Relaxed point defects in Rb2Zn3Sn2S8 (C222)

Each is one defect in a periodic cell, named by the atoms that it adds and removes. Nearby atoms may have rearranged, and its site needn't be the most stable one. Unless it was free, the lattice is the bulk crystal's, which may come from another functional.

S in place of one Rb atom (Rb7S33Sn8Zn12, charge +1), loosely relaxed in r2SCAN:
60
Lattice="10.8393 0 0 5.4197 0 10.7771 2.7098 -12.4411 0" pbc="T T T"
Zn 10.871 -9.759 0.004
S 9.62 -11.241 1.344
S 6.745 -8.415 1.338
S 12.168 -8.335 1.344
Rb 9.483 -6.343 1.349
S 6.885 -4.114 1.267
S 1.558 -3.882 1.311
S 9.47 -1.3 1.281
S 4.069 -1.172 1.274
S 4.173 -11.227 1.351
S 3.057 -4.907 2.328
Sn 5.65 -2.508 2.473
Sn 8.115 -9.866 2.661
Sn 13.599 -9.751 2.652
Sn 10.742 -2.575 2.841
Rb 6.617 -6.307 3.863
S 4.027 -3.912 3.859
S 6.673 -11.257 4.029
S 12.126 -11.163 3.993
S 9.487 -4.194 4.033
S 6.951 -1.257 4.028
S 12.292 -1.202 4.031
S 9.413 -8.407 4.07
S 4.074 -8.344 4.085
Rb 12.025 -6.558 4.216
Zn 5.442 -0.003 5.34
Zn 13.525 -12.353 5.387
Zn 5.424 -9.764 5.383
Zn 10.814 -9.797 5.393
Zn 8.14 -2.769 5.393
Zn 13.366 -2.579 5.54
S 6.718 -4.181 6.602
S 9.567 -11.259 6.729
S 15.001 -11.218 6.75
S 6.75 -8.363 6.732
Rb 9.412 -6.285 6.733
S 12.253 -4.179 6.725
S 4.037 -1.302 6.701
S 9.434 -1.3 6.679
S 12.122 -8.387 6.799
Rb 14.892 -6.313 6.806
Sn 10.875 -2.681 8.036
Sn 8.129 -9.829 8.06
Sn 13.569 -9.801 8.089
Sn 5.467 -2.712 8.051
S 6.874 -1.222 9.333
S 12.119 -11.231 9.377
S 17.513 -11.233 9.403
S 9.469 -8.403 9.44
S 9.492 -4.113 9.366
S 12.342 -1.292 9.36
S 14.924 -8.352 9.453
Rb 6.942 -6.3 9.536
S 15.058 -4.181 9.495
Rb 12.025 -6.306 9.57
Zn 8.35 -2.517 10.542
Zn 8.171 -12.393 10.732
Zn 13.646 -12.374 10.667
Zn 10.838 -9.783 10.749
Zn 13.628 -2.75 10.676

S in place of one Rb atom (Rb7S33Sn8Zn12, charge -1), relaxed in r2SCAN:
60
Lattice="10.8393 0 0 5.4197 0 10.7771 2.7098 -12.4411 0" pbc="T T T"
Zn 10.721 -9.809 0.007
Zn 2.722 -2.713 0.008
Zn 8.129 -2.665 0.008
Zn 5.433 -0.06 0.003
Zn 5.616 -9.865 0.116
S 3.939 -7.287 0.304
S 4.111 -11.147 1.329
S 9.569 -11.292 1.385
S 6.862 -8.409 1.409
S 11.895 -8.373 1.377
Rb 9.445 -6.178 1.375
S 12.21 -4.078 1.365
S 6.804 -4.034 1.364
S 3.953 -1.236 1.357
S 9.398 -1.214 1.361
Sn 13.555 -9.62 2.585
Sn 5.381 -2.646 2.706
Sn 10.838 -2.632 2.695
Sn 8.222 -9.815 2.755
Rb 6.596 -6.213 3.878
Rb 12.324 -6.186 3.915
S 12.143 -11.068 4.003
S 9.464 -4.096 4.046
S 12.267 -1.208 4.034
S 6.716 -11.172 4.092
S 4.071 -8.295 4.071
S 9.479 -8.277 4.116
S 4.026 -4.066 4.084
S 6.841 -1.239 4.053
Zn 13.527 -12.365 5.336
Zn 8.142 -12.435 5.434
Zn 5.397 -9.708 5.382
Zn 10.857 -9.687 5.388
Zn 8.108 -2.696 5.384
Zn 13.531 -2.661 5.393
S 14.973 -11.163 6.735
Rb 9.468 -6.154 6.694
S 6.774 -4.115 6.732
S 12.2 -4.081 6.726
S 9.386 -1.2 6.68
S 9.554 -11.122 6.772
S 6.718 -8.274 6.755
S 12.145 -8.283 6.781
Rb 14.866 -6.192 6.789
S 3.978 -1.233 6.769
Sn 10.813 -2.602 8.044
Sn 8.046 -9.767 8.1
Sn 13.536 -9.764 8.077
Sn 5.42 -2.652 8.09
S 12.151 -11.248 9.405
S 17.477 -11.199 9.431
S 9.77 -8.37 9.414
S 9.475 -4.045 9.391
S 6.854 -1.244 9.43
S 12.296 -1.239 9.395
S 14.877 -8.33 9.451
Rb 6.8 -6.159 9.536
S 14.89 -4.097 9.453
Rb 12.102 -6.102 9.607
Zn 18.955 -12.436 10.765

S in place of one Rb atom (Rb7S33Sn8Zn12, charge -3), loosely relaxed in r2SCAN:
60
Lattice="10.8393 0 0 5.4197 0 10.7771 2.7098 -12.4411 0" pbc="T T T"
Zn 2.694 -2.848 0.105
S 4.02 -5.983 0.995
S 4.161 -11.158 1.317
S 9.536 -11.247 1.309
S 12.044 -8.406 1.318
S 6.979 -3.984 1.322
S 3.968 -1.27 1.317
S 9.402 -1.139 1.334
S 6.782 -8.374 1.352
Rb 9.474 -6.196 1.375
S 12.048 -4.047 1.449
Sn 13.563 -9.713 2.618
Sn 5.394 -2.726 2.61
Sn 8.157 -9.806 2.673
Sn 10.73 -2.59 2.754
Rb 6.515 -6.178 3.757
Rb 12.478 -6.158 3.809
S 6.704 -11.192 4.04
S 12.135 -11.122 3.968
S 4.091 -8.352 4.048
S 9.481 -8.305 4.039
S 6.824 -1.283 3.963
S 12.274 -1.224 4.034
S 9.405 -4.107 4.081
S 4.087 -4.011 4.149
Zn 13.532 -12.405 5.339
Zn 10.853 -9.724 5.337
Zn 5.429 -0.064 5.339
Zn 5.424 -9.738 5.381
Zn 8.117 -2.632 5.388
Zn 13.497 -2.69 5.457
S 9.346 -1.114 6.597
S 9.571 -11.206 6.653
S 14.977 -11.172 6.725
S 6.747 -8.303 6.695
S 12.167 -8.304 6.71
Rb 9.516 -6.159 6.729
S 12.255 -4.157 6.697
Rb 14.912 -6.18 6.783
S 6.865 -4.12 6.788
S 4.017 -1.236 6.773
Sn 8.154 -9.786 8.003
Sn 13.524 -9.777 8.054
Sn 10.561 -2.807 8.142
Sn 5.451 -2.674 8.089
S 12.256 -1.239 9.305
S 12.096 -11.16 9.421
S 17.562 -11.213 9.366
S 9.439 -8.349 9.393
S 14.896 -8.343 9.422
S 14.908 -4.087 9.449
S 6.921 -1.333 9.464
Rb 6.859 -6.294 9.646
Rb 12.075 -6.215 9.602
S 9.448 -4.607 10.171
Zn 16.234 -9.82 10.725
Zn 10.812 -9.677 10.748
Zn 13.553 -2.552 10.693
Zn 10.847 -0.079 10.692
Zn 5.465 -0.002 10.736

S in place of one Rb atom (Rb7S33Sn8Zn12, charge +2, atomic moments summing to 0.7 μB), relaxed in r2SCAN:
60
Lattice="10.8393 0 0 5.4197 0 10.7771 2.7098 -12.4411 0" pbc="T T T"
Zn 10.871 -9.79 0.004
S 9.619 -11.255 1.342
S 4.169 -11.238 1.345
S 6.753 -8.42 1.332
S 12.187 -8.35 1.319
Rb 9.497 -6.291 1.35
S 6.884 -4.11 1.272
S 1.559 -3.87 1.325
S 9.447 -1.289 1.293
S 4.055 -1.162 1.291
S 3.065 -4.907 2.319
Sn 5.65 -2.496 2.471
Sn 8.118 -9.896 2.661
Sn 13.596 -9.786 2.656
Sn 10.733 -2.566 2.835
S 4.021 -3.898 3.85
Rb 6.611 -6.255 3.852
S 6.671 -11.267 4.022
S 12.118 -11.167 4.001
S 9.485 -4.186 4.035
S 6.948 -1.244 4.03
S 12.291 -1.199 4.023
S 4.084 -8.362 4.082
S 9.409 -8.409 4.068
Rb 12.029 -6.521 4.22
Zn 5.435 -0.022 5.346
Zn 13.524 -12.378 5.385
Zn 5.427 -9.797 5.377
Zn 10.807 -9.806 5.392
Zn 8.136 -2.76 5.393
Zn 13.371 -2.586 5.519
S 6.713 -4.175 6.6
S 9.576 -11.267 6.727
S 15 -11.224 6.748
S 6.75 -8.377 6.728
Rb 9.402 -6.226 6.734
S 12.248 -4.17 6.725
S 4.025 -1.301 6.704
S 9.428 -1.294 6.686
S 12.102 -8.396 6.816
Rb 14.885 -6.267 6.808
Sn 10.878 -2.666 8.042
Sn 8.124 -9.871 8.052
Sn 13.568 -9.83 8.094
Sn 5.465 -2.704 8.051
S 12.361 -1.281 9.348
S 6.885 -1.216 9.32
S 12.123 -11.247 9.386
S 17.521 -11.249 9.412
S 9.486 -8.424 9.43
S 9.495 -4.098 9.373
S 14.93 -8.364 9.455
Rb 6.956 -6.241 9.535
S 15.053 -4.171 9.497
Rb 12.034 -6.252 9.575
Zn 8.35 -2.505 10.549
Zn 13.648 -12.416 10.671
Zn 13.622 -2.742 10.681
Zn 5.464 -0.004 10.737
Zn 10.849 -9.815 10.756

S in place of one Rb atom (Rb7S33Sn8Zn12, charge -2, atomic moments summing to 0.7 μB), relaxed in r2SCAN:
60
Lattice="10.8393 0 0 5.4197 0 10.7771 2.7098 -12.4411 0" pbc="T T T"
Zn 5.594 -9.741 0.075
S 3.99 -7.034 0.856
S 4.136 -11.102 1.293
S 11.851 -8.406 1.296
S 6.834 -4.036 1.342
S 3.94 -1.269 1.336
S 9.417 -1.202 1.348
S 9.555 -11.328 1.372
S 6.91 -8.402 1.44
Rb 9.449 -6.202 1.366
S 12.191 -4.1 1.364
Sn 13.64 -9.485 2.5
Sn 5.372 -2.683 2.673
Sn 10.826 -2.639 2.682
Sn 8.239 -9.84 2.76
S 12.208 -11.006 3.91
Rb 6.572 -6.249 3.862
Rb 12.32 -6.23 3.882
S 9.463 -4.116 4.037
S 6.821 -1.278 4.01
S 12.266 -1.237 4.027
S 6.691 -11.189 4.056
S 9.501 -8.296 4.103
S 4.014 -4.096 4.058
S 4.047 -8.31 4.194
Zn 13.519 -12.324 5.271
Zn 10.865 -9.753 5.351
Zn 5.428 -9.732 5.426
Zn 8.101 -2.701 5.359
Zn 13.527 -2.695 5.385
Zn 5.413 -0.011 5.382
S 9.593 -11.233 6.644
S 9.402 -1.208 6.638
S 14.942 -11.189 6.742
S 6.689 -8.27 6.716
Rb 9.434 -6.219 6.713
S 6.78 -4.119 6.725
S 12.191 -4.117 6.717
S 3.972 -1.262 6.741
S 12.058 -8.303 6.823
Rb 14.871 -6.213 6.806
Sn 10.804 -2.62 8.015
Sn 13.51 -9.764 8.064
Sn 8.194 -9.711 8.108
Sn 5.425 -2.652 8.078
S 12.104 -11.207 9.414
S 17.47 -11.226 9.352
S 14.858 -8.349 9.442
S 9.475 -4.064 9.382
S 14.902 -4.096 9.45
S 6.846 -1.254 9.439
S 12.262 -1.248 9.383
Rb 6.897 -6.241 9.581
Rb 12.134 -6.088 9.627
S 9.691 -8.045 9.867
Zn 8.095 -12.367 10.733
Zn 16.145 -9.886 10.72
Zn 8.121 -2.746 10.775
Zn 13.564 -2.64 10.773
Zn 10.814 -0.047 10.766

S in place of one Zn atom (Rb8S33Sn8Zn11, charge +2), loosely relaxed in r2SCAN:
60
Lattice="10.8393 0 0 5.4197 0 10.7771 2.7098 -12.4411 0" pbc="T T T"
Zn 5.455 -9.741 0.055
Zn 10.716 -9.686 0.179
S 9.424 -1.057 1.211
Rb 4.079 -6.21 1.348
Rb 9.495 -6.195 1.334
S 6.839 -4.064 1.323
S 12.2 -4.049 1.279
S 3.957 -1.253 1.317
S 9.524 -11.225 1.399
S 6.772 -8.307 1.357
S 12.199 -8.34 1.354
S 4.242 -11.121 1.555
Sn 8.11 -9.769 2.729
Sn 5.394 -2.65 2.665
Sn 10.971 -2.609 2.716
Sn 13.543 -9.726 2.803
S 9.475 -4.008 3.932
S 6.654 -11.183 4.034
Rb 6.782 -6.223 4.029
Rb 12.181 -6.205 4.039
S 4.036 -4.114 4.013
S 6.863 -1.247 3.979
S 12.115 -11.208 4.057
S 4.088 -8.271 4.111
S 9.5 -8.326 4.063
S 12.323 -1.182 4.061
Zn 8.107 -2.696 5.348
Zn 5.407 -0.016 5.332
Zn 13.545 -12.435 5.439
Zn 5.393 -9.753 5.405
Zn 10.844 -9.743 5.387
Zn 13.564 -2.709 5.382
S 9.593 -11.259 6.71
Rb 9.489 -6.232 6.719
Rb 14.891 -6.233 6.746
S 6.811 -4.184 6.651
S 12.215 -4.119 6.702
S 9.364 -1.267 6.726
S 3.991 -1.25 6.719
S 14.994 -11.196 6.786
S 6.753 -8.426 6.819
S 12.159 -8.341 6.753
Sn 8.236 -9.829 8.048
Sn 5.428 -2.726 7.967
Sn 10.813 -2.683 8.031
Sn 13.525 -9.795 8.105
S 6.973 -1.344 9.205
S 12.074 -11.192 9.442
Rb 12.204 -6.257 9.429
Rb 6.786 -6.241 9.426
S 9.501 -4.158 9.415
S 14.92 -4.1 9.427
S 12.237 -1.223 9.352
S 17.509 -11.339 9.539
S 9.472 -8.396 9.488
S 14.957 -8.376 9.452
Zn 13.4 -2.773 10.564
Zn 8.184 -2.713 10.707
S 18.86 -12.425 10.767
Zn 10.813 0 10.765

S in place of one Sn atom (Rb8S33Sn7Zn12, charge +2), loosely relaxed in r2SCAN:
60
Lattice="10.8393 0 0 5.4197 0 10.7771 2.7098 -12.4411 0" pbc="T T T"
Zn 5.401 -9.648 0.049
Zn 2.71 -2.704 0
Zn 10.761 -0.068 0.019
Zn 5.368 -0.026 0.004
Rb 4.058 -6.157 1.325
Rb 9.431 -6.14 1.319
S 6.766 -4.098 1.338
S 12.206 -4.142 1.329
S 9.537 -11.232 1.375
S 6.699 -8.291 1.424
S 9.367 -1.272 1.388
S 3.94 -1.242 1.369
S 3.935 -11.092 1.565
S 12.376 -8.676 1.567
Sn 8.132 -9.766 2.691
S 13.545 -9.849 2.688
Sn 10.846 -2.681 2.69
Sn 5.416 -2.636 2.698
S 12.315 -11.092 3.815
S 3.865 -8.676 3.806
S 6.71 -11.225 4.001
S 9.554 -8.291 3.967
S 12.329 -1.275 3.995
S 6.893 -1.238 4.02
Rb 12.207 -6.159 4.055
Rb 6.825 -6.134 4.074
S 4.076 -4.129 4.054
S 9.485 -4.119 4.059
Zn 10.861 -9.65 5.337
Zn 8.144 -2.689 5.385
Zn 13.589 -2.701 5.397
Zn 10.922 -0.069 5.357
Zn 5.464 -0.013 5.372
Zn 5.522 -9.951 5.497
S 9.632 -11.141 6.667
S 6.725 -8.348 6.675
S 12.248 -8.319 6.692
Rb 9.503 -6.194 6.737
S 12.22 -4.079 6.733
S 4.002 -1.21 6.726
S 9.4 -1.187 6.695
S 14.94 -11.223 6.787
Rb 14.917 -6.15 6.774
S 6.808 -4.06 6.762
Sn 8.159 -9.777 8.031
Sn 13.523 -9.78 8.134
Sn 5.427 -2.599 8.1
Sn 10.837 -2.611 8.061
S 17.576 -11.225 9.37
Rb 6.768 -6.166 9.401
Rb 12.18 -6.181 9.424
S 9.464 -4.075 9.404
S 14.89 -4.071 9.43
S 12.261 -1.214 9.429
S 12.038 -11.142 9.495
S 14.95 -8.353 9.495
S 9.43 -8.317 9.473
S 6.872 -1.194 9.471
Zn 16.174 -9.947 10.678
Zn 13.515 -2.692 10.768

S in place of one Sn atom (Rb8S33Sn7Zn12, charge +1, atomic moments summing to 0.7 μB), loosely relaxed in r2SCAN:
60
Lattice="10.8393 0 0 5.4197 0 10.7771 2.7098 -12.4411 0" pbc="T T T"
Zn 0.054 -0.001 0.009
Rb 4.069 -6.181 1.326
Rb 9.451 -6.158 1.332
S 6.787 -4.096 1.342
S 12.211 -4.134 1.346
S 9.422 -1.241 1.339
S 4.189 -11.171 1.351
S 9.538 -11.22 1.385
S 6.722 -8.289 1.384
S 3.96 -1.252 1.352
S 12.356 -8.603 1.577
Sn 8.132 -9.752 2.693
S 13.538 -9.832 2.694
Sn 10.844 -2.651 2.69
Sn 5.416 -2.642 2.696
S 3.868 -8.609 3.813
S 6.711 -11.215 3.997
S 12.081 -11.154 4.032
S 9.53 -8.283 4.004
S 4.052 -4.122 4.045
S 9.481 -4.113 4.045
S 6.88 -1.252 4.033
S 12.281 -1.248 4.034
Rb 6.806 -6.154 4.052
Rb 12.193 -6.178 4.066
Zn 5.445 -9.892 5.4
Zn 10.87 -9.678 5.388
Zn 8.14 -2.702 5.392
Zn 13.547 -2.698 5.393
Zn 5.446 -0.004 5.382
Zn 10.811 -0.001 5.36
S 9.569 -11.134 6.714
S 6.683 -8.339 6.654
S 12.257 -8.292 6.735
Rb 9.495 -6.212 6.728
S 6.795 -4.103 6.742
S 12.212 -4.105 6.742
S 3.993 -1.239 6.725
S 9.388 -1.235 6.735
S 14.96 -11.217 6.753
Rb 14.908 -6.162 6.759
Sn 8.097 -9.763 8.044
Sn 13.586 -9.764 8.119
Sn 5.425 -2.629 8.087
Sn 10.836 -2.639 8.079
S 17.56 -11.215 9.412
S 12.103 -11.133 9.442
S 9.419 -8.29 9.431
Rb 6.77 -6.17 9.409
Rb 12.192 -6.207 9.436
S 9.476 -4.116 9.424
S 14.889 -4.095 9.429
S 6.895 -1.245 9.419
S 12.27 -1.235 9.426
S 14.992 -8.339 9.509
Zn 16.238 -9.889 10.771
Zn 10.803 -9.687 10.776
Zn 8.135 -2.716 10.773
Zn 13.546 -2.682 10.775
Zn 10.81 -0.006 10.772

Rb in place of one S atom (Rb9S31Sn8Zn12, charge +1), loosely relaxed in r2SCAN:
60
Lattice="10.8393 0 0 5.4197 0 10.7771 2.7098 -12.4411 0" pbc="T T T"
Zn 10.815 -9.775 0.011
Zn 5.306 -0.114 0.016
Zn 8.076 -2.821 0.05
S 6.7 -4.216 1.249
S 3.834 -1.354 1.242
S 4.174 -11.217 1.342
S 6.722 -8.339 1.311
S 12.145 -8.344 1.319
Rb 4.033 -6.164 1.279
Rb 9.42 -6.212 1.315
S 12.144 -4.179 1.261
S 9.444 -1.318 1.317
S 9.484 -11.226 1.353
Sn 13.655 -9.692 2.608
Sn 8.084 -9.75 2.666
Sn 10.928 -2.68 2.661
Sn 5.33 -2.671 2.819
Rb 7.664 -0.641 3.944
S 6.596 -11.188 3.966
S 9.466 -8.346 4.038
S 4.135 -8.247 3.999
Rb 12.111 -6.298 4.013
Rb 6.742 -6.148 3.984
S 3.842 -4.336 3.968
S 9.423 -4.07 4.005
S 12.318 -1.275 4.027
S 12.371 -10.973 4.192
Zn 13.511 -2.874 5.286
Zn 5.365 -9.676 5.366
Zn 10.842 -9.666 5.413
Zn 11.002 -0.002 5.445
Zn 7.648 -12.048 5.752
Zn 8.632 -3.085 5.89
S 6.742 -4.089 6.626
S 9.5 -11.174 6.728
S 6.758 -8.326 6.727
Rb 9.492 -6.356 6.732
Rb 14.873 -6.228 6.702
S 12.142 -4.147 6.727
S 3.904 -1.374 6.668
S 15.081 -11.158 6.798
S 12.179 -8.317 6.776
S 9.51 -1.221 6.813
Sn 13.57 -9.781 8.105
Sn 5.396 -2.656 8.081
Sn 8.092 -9.737 8.152
Sn 10.944 -2.675 8.195
S 9.402 -4.148 9.306
S 12.11 -11.212 9.381
S 17.519 -11.213 9.432
Rb 6.734 -6.224 9.399
Rb 12.187 -6.243 9.42
S 14.866 -4.141 9.37
S 6.836 -1.244 9.356
S 9.496 -8.329 9.46
S 14.931 -8.335 9.458
S 12.334 -1.239 9.496
Zn 10.856 -9.784 10.741
Zn 8.08 -2.758 10.684
Zn 5.44 -0.004 10.76

Rb in place of one S atom (Rb9S31Sn8Zn12, charge +3), loosely relaxed in r2SCAN:
60
Lattice="10.8393 0 0 5.4197 0 10.7771 2.7098 -12.4411 0" pbc="T T T"
Zn 5.452 -9.759 0
Zn 10.814 -9.713 0.002
S 4.127 -11.184 1.344
S 6.78 -8.331 1.336
Rb 9.522 -6.254 1.336
S 1.619 -3.963 1.273
S 9.503 -1.274 1.315
S 3.88 -1.053 1.297
S 9.556 -11.174 1.385
S 12.139 -8.377 1.394
Rb 4.047 -6.615 1.364
S 6.851 -4.021 1.445
Sn 4.584 -3.274 1.691
Sn 13.501 -9.851 2.732
Sn 8.133 -9.732 2.722
Sn 10.984 -2.6 2.674
Rb 7.019 -1.21 3.552
S 4.14 -4.1 3.922
S 9.514 -4.073 3.949
S 6.64 -11.194 3.985
Rb 6.77 -6.206 4.046
Rb 12.221 -6.237 4.044
S 12.084 -11.259 4.127
S 4.024 -8.383 4.078
S 9.506 -8.301 4.061
S 12.34 -1.203 4.053
Zn 13.53 -2.775 5.263
Zn 13.615 -12.419 5.447
Zn 5.376 -9.728 5.404
Zn 10.849 -9.694 5.394
Zn 7.692 -11.982 5.796
Zn 8.729 -3.07 5.82
S 3.972 -1.373 6.647
S 6.752 -8.318 6.719
S 12.196 -8.318 6.732
Rb 14.924 -6.23 6.719
S 6.902 -4.1 6.725
S 15.031 -11.196 6.793
S 9.536 -11.143 6.75
Rb 9.531 -6.356 6.763
S 12.192 -4.115 6.754
S 9.498 -1.247 6.872
Sn 13.573 -9.752 8.088
Sn 8.109 -9.707 8.139
Sn 5.449 -2.653 8.057
Sn 11.023 -2.602 8.208
S 6.778 -1.019 9.204
S 12.117 -11.178 9.389
S 17.47 -11.143 9.393
S 9.541 -8.315 9.439
S 14.923 -8.294 9.445
S 14.981 -4.12 9.442
Rb 6.811 -6.227 9.457
Rb 12.234 -6.23 9.465
S 12.415 -1.173 9.503
S 9.539 -3.939 9.727
Zn 7.943 -2.334 10.56
Zn 13.572 -12.364 10.741
Zn 8.096 -12.318 10.728
Zn 13.622 -2.718 10.762

Rb in place of one S atom (Rb9S31Sn8Zn12, charge -1), loosely relaxed in r2SCAN:
60
Lattice="10.8393 0 0 5.4197 0 10.7771 2.7098 -12.4411 0" pbc="T T T"
Zn 10.825 -9.817 0.005
Zn 5.327 -0.107 0.017
Zn 8.053 -2.778 0.054
S 12.203 -4.289 1.189
S 3.858 -1.382 1.229
S 9.547 -11.282 1.302
S 4.16 -11.213 1.326
S 12.16 -8.365 1.307
S 6.66 -8.246 1.253
Rb 4.045 -6.168 1.265
S 6.688 -4.19 1.256
S 9.377 -1.262 1.261
Rb 9.415 -6.201 1.352
Sn 13.657 -9.7 2.614
Sn 8.063 -9.745 2.662
Sn 10.953 -2.688 2.652
Sn 5.338 -2.664 2.84
Rb 7.699 -0.622 3.909
S 6.502 -11.246 4.029
S 4.116 -8.244 4.012
Rb 12.123 -6.259 3.982
Rb 6.727 -6.173 3.976
S 3.857 -4.328 3.984
S 9.537 -8.268 4.062
S 9.352 -4.149 4.06
S 12.431 -1.191 4.076
S 12.393 -10.95 4.229
Zn 13.519 -2.837 5.292
Zn 5.348 -9.695 5.374
Zn 10.837 -9.613 5.403
Zn 11.046 -0.014 5.453
Zn 7.62 -12.056 5.767
Zn 8.592 -3.108 5.877
S 9.512 -11.179 6.686
S 6.732 -8.303 6.688
Rb 9.488 -6.346 6.718
Rb 14.869 -6.225 6.714
S 12.168 -4.171 6.69
S 6.731 -4.121 6.675
S 3.934 -1.395 6.711
S 15.062 -11.146 6.835
S 12.183 -8.293 6.793
S 9.479 -1.222 6.767
Sn 13.558 -9.768 8.15
Sn 8.097 -9.724 8.106
Sn 5.391 -2.69 8.142
Sn 10.941 -2.682 8.14
S 9.416 -4.166 9.276
S 12.081 -11.204 9.419
S 17.537 -11.213 9.397
S 9.497 -8.314 9.437
Rb 6.735 -6.259 9.381
Rb 12.182 -6.21 9.41
S 14.835 -4.169 9.426
S 6.856 -1.271 9.394
S 14.947 -8.321 9.499
S 12.316 -1.239 9.464
Zn 8.094 -2.824 10.706
Zn 5.418 -0.014 10.749
Zn 10.847 -9.738 10.76

Rb in place of one S atom (Rb9S31Sn8Zn12, charge -3), loosely relaxed in r2SCAN:
60
Lattice="10.8393 0 0 5.4197 0 10.7771 2.7098 -12.4411 0" pbc="T T T"
Zn 10.831 -9.756 0.006
Zn 7.962 -12.435 0.053
Zn 8 -2.746 0.219
S 4.185 -11.12 1.23
S 12.305 -4.207 1.162
S 9.644 -1.265 1.177
S 3.689 -1.232 1.18
S 9.461 -11.205 1.415
S 12.074 -8.287 1.372
S 6.775 -8.229 1.36
Rb 9.453 -6.239 1.376
Rb 4.195 -5.953 1.439
S 6.613 -3.682 1.81
Sn 13.67 -9.653 2.546
Sn 11.081 -2.671 2.49
Sn 8.055 -9.726 2.721
Sn 4.95 -2.236 3.087
Rb 7.996 -1.184 3.723
S 6.458 -11.042 3.929
S 9.714 -4.128 3.855
S 12.379 -11.059 4.007
S 4.067 -8.184 4.001
Rb 6.769 -6.118 4.04
S 12.341 -1.277 3.99
S 9.484 -8.367 4.086
Rb 12.164 -6.314 4.057
S 3.805 -4.175 4.134
Zn 4.998 -0.091 5.195
Zn 10.737 -9.955 5.319
Zn 13.74 -12.382 5.378
Zn 5.398 -9.563 5.431
Zn 13.429 -2.752 5.491
Zn 9.064 -3.264 5.866
S 9.661 -11.829 6.04
S 7.265 -4.281 6.543
S 12.072 -8.443 6.689
S 6.617 -8.176 6.739
S 3.641 -1.115 6.701
S 15.062 -11.122 6.781
Rb 9.51 -6.527 6.828
Rb 14.875 -6.124 6.819
S 12.076 -4.169 6.771
S 9.652 -1.256 6.782
Sn 5.204 -2.882 7.904
Sn 8.343 -9.785 7.975
Sn 13.538 -9.768 8.068
Sn 11.017 -2.619 8.278
S 6.766 -1.305 9.197
S 12.05 -11.11 9.414
S 17.494 -11.094 9.44
Rb 12.132 -6.285 9.435
Rb 6.726 -6.206 9.356
S 14.854 -8.325 9.482
S 9.571 -4.106 9.46
S 12.323 -1.142 9.603
S 9.434 -8.04 9.737
S 14.541 -4.252 9.736
Zn 8.222 -12.356 10.527
Zn 8.044 -2.681 10.523
Zn 10.808 -9.559 10.721

Rb in place of one S atom (Rb9S31Sn8Zn12, charge +2, atomic moments summing to 0.7 μB), loosely relaxed in r2SCAN:
60
Lattice="10.8393 0 0 5.4197 0 10.7771 2.7098 -12.4411 0" pbc="T T T"
Zn 5.467 -9.757 0.001
Zn 10.8 -9.725 0
S 6.79 -8.318 1.333
Rb 4.024 -6.665 1.343
Rb 9.535 -6.218 1.336
S 12.31 -4 1.295
S 3.936 -1.185 1.334
S 9.477 -1.231 1.319
S 4.141 -11.173 1.352
S 9.541 -11.186 1.376
S 12.121 -8.381 1.39
S 6.983 -4.042 1.416
Sn 4.599 -3.487 1.731
Sn 13.492 -9.851 2.727
Sn 8.147 -9.723 2.711
Sn 10.932 -2.589 2.681
Rb 6.928 -1.285 3.51
S 6.645 -11.172 3.982
Rb 6.778 -6.171 4.026
Rb 12.248 -6.173 4.039
S 9.5 -4.06 4
S 12.329 -1.205 4.047
S 12.076 -11.25 4.121
S 4.011 -8.375 4.073
S 9.512 -8.289 4.06
S 4.195 -4.092 4.113
Zn 13.552 -2.76 5.283
Zn 13.623 -12.416 5.433
Zn 5.375 -9.704 5.398
Zn 10.85 -9.685 5.395
Zn 7.692 -11.97 5.793
Zn 8.713 -3.026 5.846
S 6.759 -8.301 6.718
S 12.193 -8.309 6.736
Rb 14.916 -6.218 6.727
S 6.878 -4.069 6.696
S 12.205 -4.091 6.743
S 3.96 -1.317 6.688
S 15.029 -11.171 6.783
S 9.538 -11.138 6.754
Rb 9.543 -6.31 6.764
S 9.489 -1.186 6.852
Sn 8.11 -9.702 8.137
Sn 13.571 -9.744 8.096
Sn 5.464 -2.619 8.052
Sn 10.987 -2.596 8.17
S 6.825 -1.067 9.273
S 12.131 -11.18 9.406
S 17.489 -11.141 9.403
S 9.557 -8.317 9.423
S 14.926 -8.286 9.448
Rb 6.813 -6.192 9.443
S 14.984 -4.099 9.398
Rb 12.23 -6.17 9.476
S 9.497 -3.996 9.485
S 12.39 -1.178 9.479
Zn 8.007 -2.448 10.61
Zn 8.121 -12.335 10.736
Zn 13.634 -2.707 10.741
Zn 10.829 0 10.77
